Relaxed crystal structures

Sc2Fe3Si3 (P21/m), relaxed in r2SCAN:
{"group": "P2_1/m", "cell": {"a": 7.146, "b": 3.929, "c": 8.825, "beta": 108.16}, "sites": [["Sc", "2e", 0.0801, 0.25, 0.1526], ["Sc", "2e", 0.3268, 0.25, 0.8633], ["Fe", "2e", 0.2521, 0.25, 0.5], ["Fe", "2e", 0.6228, 0.25, 0.6207], ["Fe", "2e", 0.8714, 0.25, 0.3869], ["Si", "2e", 0.5268, 0.25, 0.3301], ["Si", "2e", 0.709, 0.25, 0.9178], ["Si", "2e", 0.9692, 0.25, 0.6551]]}

Sc2Fe3Si3 (Cmcm), relaxed in r2SCAN:
{"group": "Cmcm", "cell": {"a": 13.036, "b": 6.939, "c": 5.08}, "sites": [["Sc", "8g", 0.1105, 0.6632, 0.25], ["Fe", "8e", 0.1929, 0, 0], ["Fe", "4c", 0, 0.2919, 0.25], ["Si", "8g", 0.1922, 0.3008, 0.25], ["Si", "4a", 0, 0, 0]]}

Sc2Fe3Si3 (Cmcm), relaxed in r2SCAN:
{"group": "Cmcm", "cell": {"a": 3.975, "b": 9.718, "c": 12.172}, "sites": [["Sc", "8f", 0, 0.4201, 0.1158], ["Fe", "8f", 0, 0.7153, 0.081], ["Fe", "4c", 0, 0.1617, 0.25], ["Si", "8f", 0, 0.1148, 0.0508], ["Si", "4c", 0, 0.8076, 0.25]]}

Sc2Fe3Si3 (P4/nmm), relaxed in r2SCAN:
{"group": "P4/nmm", "origin": 2, "cell": {"a": 3.714, "c": 17.259}, "sites": [["Sc", "2c", 0.25, 0.25, 0.8493], ["Sc", "2c", 0.25, 0.25, 0.438], ["Fe", "2a", 0.75, 0.25, 0], ["Fe", "4f", 0.75, 0.25, 0.3029], ["Si", "2c", 0.25, 0.25, 0.085], ["Si", "2c", 0.25, 0.25, 0.2182], ["Si", "2c", 0.25, 0.25, 0.6043]]}

Sc2Fe3Si3 (Cmmm), relaxed in r2SCAN:
{"group": "Cmmm", "cell": {"a": 3.693, "b": 50.905, "c": 3.779}, "sites": [["Sc", "4i", 0, 0.0839, 0], ["Sc", "4j", 0, 0.3204, 0.5], ["Sc", "4i", 0, 0.2219, 0], ["Fe", "2c", 0.5, 0, 0.5], ["Fe", "4j", 0, 0.0324, 0.5], ["Fe", "4i", 0, 0.4672, 0], ["Fe", "4j", 0, 0.1348, 0.5], ["Fe", "4i", 0, 0.366, 0], ["Si", "2a", 0, 0, 0], ["Si", "4j", 0, 0.4393, 0.5], ["Si", "4j", 0, 0.394, 0.5], ["Si", "4i", 0, 0.1657, 0], ["Si", "4j", 0, 0.2652, 0.5]]}

Sc2Fe3Si3 (Im-3m), relaxed in r2SCAN:
{"group": "Im-3m", "cell": {"a": 7.923}, "sites": [["Sc", "8c", 0.25, 0.25, 0.25], ["Fe", "12d", 0.25, 0, 0.5], ["Si", "12e", 0.3379, 0, 0]]}

Sc2Fe3Si3 (P4/nmm), relaxed in r2SCAN:
{"group": "P4/nmm", "origin": 2, "cell": {"a": 3.631, "c": 17.646}, "sites": [["Sc", "2c", 0.25, 0.25, 0.8461], ["Sc", "2c", 0.25, 0.25, 0.4402], ["Si", "2a", 0.75, 0.25, 0], ["Fe", "4f", 0.75, 0.25, 0.3051], ["Fe", "2c", 0.25, 0.25, 0.0861], ["Si", "2c", 0.25, 0.25, 0.2171], ["Si", "2c", 0.25, 0.25, 0.6046]]}

Sc2Fe3Si3 (P4/nmm), relaxed in r2SCAN:
{"group": "P4/nmm", "origin": 2, "cell": {"a": 3.721, "c": 86.265}, "sites": [["Sc", "2c", 0.25, 0.25, 0.0908], ["Sc", "2c", 0.25, 0.25, 0.2119], ["Sc", "2c", 0.25, 0.25, 0.3297], ["Sc", "2c", 0.25, 0.25, 0.4084], ["Sc", "2c", 0.25, 0.25, 0.4875], ["Sc", "2c", 0.25, 0.25, 0.9697], ["Sc", "2c", 0.25, 0.25, 0.8487], ["Sc", "2c", 0.25, 0.25, 0.7277], ["Sc", "2c", 0.25, 0.25, 0.6456], ["Sc", "2c", 0.25, 0.25, 0.5664], ["Fe", "2a", 0.75, 0.25, 0], ["Fe", "4f", 0.75, 0.25, 0.0605], ["Fe", "4f", 0.75, 0.25, 0.121], ["Fe", "4f", 0.75, 0.25, 0.1816], ["Fe", "4f", 0.75, 0.25, 0.2421], ["Fe", "4f", 0.75, 0.25, 0.3026], ["Fe", "4f", 0.75, 0.25, 0.3816], ["Fe", "4f", 0.75, 0.25, 0.4605], ["Si", "2c", 0.25, 0.25, 0.0169], ["Si", "2c", 0.25, 0.25, 0.0436], ["Si", "2c", 0.25, 0.25, 0.138], ["Si", "2c", 0.25, 0.25, 0.1646], ["Si", "2c", 0.25, 0.25, 0.2591], ["Si", "2c", 0.25, 0.25, 0.2857], ["Si", "2c", 0.25, 0.25, 0.363], ["Si", "2c", 0.25, 0.25, 0.4419], ["Si", "2c", 0.25, 0.25, 0.9225], ["Si", "2c", 0.25, 0.25, 0.8959], ["Si", "2c", 0.25, 0.25, 0.8015], ["Si", "2c", 0.25, 0.25, 0.7749], ["Si", "2c", 0.25, 0.25, 0.679], ["Si", "2c", 0.25, 0.25, 0.5999], ["Si", "2c", 0.25, 0.25, 0.5209]]}

Sc2Fe3Si3 (C2/m), relaxed in r2SCAN:
{"group": "C2/m", "cell": {"a": 14.409, "b": 3.937, "c": 8.312, "beta": 95.32}, "sites": [["Sc", "2a", 0, 0, 0], ["Sc", "2c", 0, 0, 0.5], ["Sc", "4i", 0.186, 0, 0.2664], ["Fe", "4i", 0.6717, 0, 0.4899], ["Fe", "4i", 0.385, 0, 0.2427], ["Fe", "4i", 0.8021, 0, 0.076], ["Si", "4i", 0.5504, 0, 0.2714], ["Si", "4i", 0.6394, 0, 0.0371], ["Si", "4i", 0.8146, 0, 0.3638]]}

Sc2Fe3Si3 (C2/m), no spin, relaxed in r2SCAN:
{"group": "C2/m", "cell": {"a": 14.326, "b": 3.898, "c": 7.976, "beta": 89.67}, "sites": [["Sc", "2a", 0, 0, 0], ["Sc", "2c", 0, 0, 0.5], ["Sc", "4i", 0.2013, 0, 0.2558], ["Fe", "4i", 0.677, 0, 0.4673], ["Fe", "4i", 0.3981, 0, 0.2576], ["Fe", "4i", 0.7993, 0, 0.0904], ["Si", "4i", 0.5536, 0, 0.268], ["Si", "4i", 0.647, 0, 0.0091], ["Si", "4i", 0.8303, 0, 0.3668]]}
